Relaxed structures: F-43m CdS(110) on R3m BaTiO3(11-20)

1 cell of CdS(110) on 1 of BaTiO3(11-20), with [1-10] along [1-10-1]; the film is strained by −3.3% and −3.6% in the plane and +3.8% along its normal. The learned potential PET-MAD placed the film on the substrate, for up to three pairs of terminations. DFT then relaxed up to 6 Å on each side of the interface, with the rest of the substrate held and the rest of the film rigid, and the same atoms of each slab alone.

The interface (7 Ba, 11 Cd, 21 O, 11 S and 7 Ti atoms), relaxed in r2SCAN+rVV10:
57
Lattice="4.0016 0 0 0.0153 5.6645 0 0 0 56" pbc="T T F"
O 1.975 4.232 6.902
Ba 3.998 5.642 7.935
O 3.96 2.667 8.078
Ti 2.004 3.031 8.158
O 1.957 1.244 9.418
O 1.97 4.158 9.569
Ti 2.058 0.079 10.876
Ba 4.006 2.823 10.932
O 3.941 5.612 10.88
O 1.961 1.338 12.297
O 1.969 4.17 12.332
O 3.941 2.771 13.728
Ti 2.047 2.886 13.728
Ba 4.014 5.661 13.728
O 1.969 4.17 15.124
O 1.961 1.338 15.159
Ti 2.039 0.054 16.555
Ba 4.007 2.829 16.555
O 3.949 5.604 16.555
O 1.961 1.338 17.951
O 1.969 4.17 17.986
O 3.941 2.771 19.382
Ti 2.047 2.886 19.382
Ba 4.014 5.661 19.382
O 1.962 1.342 20.842
O 1.969 4.164 20.763
Ti 2.055 0.063 22.233
Ba 4.005 2.819 22.184
O 3.941 5.605 22.232
O 1.973 4.147 23.561
O 1.957 1.262 23.681
O 3.965 2.737 25.019
Ti 2.005 2.969 24.957
Ba 4.001 5.664 25.164
O 1.945 4.138 26.281
S 2.024 1.349 27.362
Cd 0.028 2.934 27.549
Cd 1.987 0.125 29.535
S 4.005 4.294 29.624
S 1.999 1.426 31.709
Cd 4 2.936 31.74
Cd 1.993 0.129 33.867
S 4.009 4.276 33.866
S 2 1.443 36.017
Cd 4.002 2.961 36.019
Cd 1.993 0.129 38.17
S 4.009 4.276 38.169
S 2 1.443 40.321
Cd 4.002 2.961 40.322
Cd 1.993 0.129 42.474
S 4.009 4.276 42.472
Cd 4 2.915 44.568
S 2 1.398 44.654
S 4.01 4.281 46.689
Cd 1.994 0.131 46.888
Cd 3.998 2.53 48.415
S 1.998 1.306 49.097

The strained slab of F-43m CdS(110) alone (11 Cd and 11 S atoms), relaxed in r2SCAN+rVV10:
22
Lattice="4.0016 0 0 0.0153 5.6645 0 0 0 35.84" pbc="T T F"
S 2.001 1.303 6.993
Cd 4 2.529 7.674
Cd 1.997 0.13 9.201
S 4.012 4.28 9.401
S 2.002 1.399 11.431
Cd 4.003 2.916 11.519
Cd 1.996 0.132 13.617
S 4.011 4.279 13.615
S 2.003 1.447 15.767
Cd 4.004 2.964 15.768
Cd 1.996 0.132 17.92
S 4.011 4.279 17.919
S 2.003 1.447 20.07
Cd 4.004 2.964 20.072
Cd 1.996 0.132 22.223
S 4.011 4.279 22.222
Cd 4.003 2.919 24.317
S 2.002 1.401 24.404
S 4.012 4.284 26.439
Cd 1.997 0.134 26.637
Cd 4 2.533 28.165
S 2.001 1.309 28.847
